Relaxed structures: amorphous Ta93Te7 oxide

A learned potential made each cell by melting and quenching, and DFT then relaxed it at 0 K.

A cell of the glass, with its volume free (O69Ta26Te2), relaxed in r2SCAN+rVV10:
97
Lattice="11.1185 0 0 0 11.1185 0 0 0 11.1185" pbc="T T T"
O 10.33 2.947 0.487
O 4.768 0.387 0.658
O 0.48 8.244 0.745
O 7.505 8.516 0.705
O 3.156 9.696 0.683
O 5.539 2.994 0.83
O 1.937 3.576 0.928
O 6.43 5.949 0.935
Ta 2.559 5.356 1.205
O 0.359 5.559 1.292
O 9.13 6.483 1.36
Ta 9.724 4.417 1.482
Ta 2.766 0.238 1.635
O 1.01 1.309 1.927
O 7.922 4.087 1.857
O 7.68 11.069 1.934
Ta 5.923 4.445 2.022
O 2.58 7.049 2.044
Ta 7.339 7.224 2.079
O 4.009 4.691 2.178
Ta 1.228 8.278 2.572
O 1.759 10.038 2.697
O 10.364 3.469 3.016
O 3.554 0.764 3.246
O 5.765 6.4 3.195
O 10.579 8.164 3.199
O 6.555 8.767 3.172
Ta 0.341 2.029 3.595
Ta 7.417 10.57 3.613
O 6.136 3.68 3.771
O 8.27 6.933 3.758
O 1.804 2.99 4.12
O 4.231 9.255 4.243
O 0.061 0.262 4.34
O 1.621 7.517 4.323
O 5.825 0.06 4.415
O 8.298 1.112 4.379
Ta 5.334 7.723 4.586
O 8.71 9.457 4.601
O 10.39 5.792 4.848
Ta 9.587 7.801 4.809
Ta 4.002 11.01 4.993
O 10.547 2.492 5.396
O 4.547 2.127 5.475
Ta 5.463 4.133 5.483
O 3.641 4.492 5.509
O 3.833 7.12 5.627
O 2.225 0.942 5.656
O 6.246 5.847 5.707
O 2.379 9.716 5.874
Ta 2.674 2.837 5.959
O 8.502 3.701 6.015
Ta 10.317 4.371 5.978
O 6.364 8.328 6.01
O 0.03 8.853 5.956
Ta 0.634 10.662 6.014
Ta 8.647 1.71 6.06
Ta 2.101 7.746 6.108
O 8.817 7.182 6.52
O 9.785 0.238 6.649
O 1.123 3.828 6.652
O 7.057 1.278 6.948
O 1.034 6.394 6.914
O 4.595 11.106 6.858
O 5.845 3.508 7.201
Ta 7.084 6.896 7.221
Ta 5.166 1.689 7.535
O 3.342 2.414 7.697
O 10.219 4.797 7.849
O 0.747 11.096 7.897
O 2.833 7.993 8.049
O 5.348 6.505 8.139
O 9.45 2.301 8.26
O 7.678 5.343 8.272
Ta 1.154 5.048 8.36
O 2.975 5.229 8.399
O 7.206 8.209 8.625
Ta 10.208 0.581 8.675
Ta 8.71 4.068 9.115
Ta 3.867 6.879 9.108
O 8.843 10.595 9.328
O 5.378 1.584 9.432
O 0.998 3.381 9.415
O 0.661 6.271 9.739
O 7.493 3.049 10.046
O 9.451 8.051 10.1
Ta 7.82 9.154 10.057
O 4.631 8.27 10.229
O 6.258 10.303 10.17
O 10.985 0.847 10.309
Te 4.279 10.16 10.287
O 9.49 5.04 10.518
O 3.381 5.886 10.787
O 2.444 1.102 11.017
Ta 0.985 2.338 10.991
Te 6.39 1.534 11.073
Ta 10.557 6.921 11.081
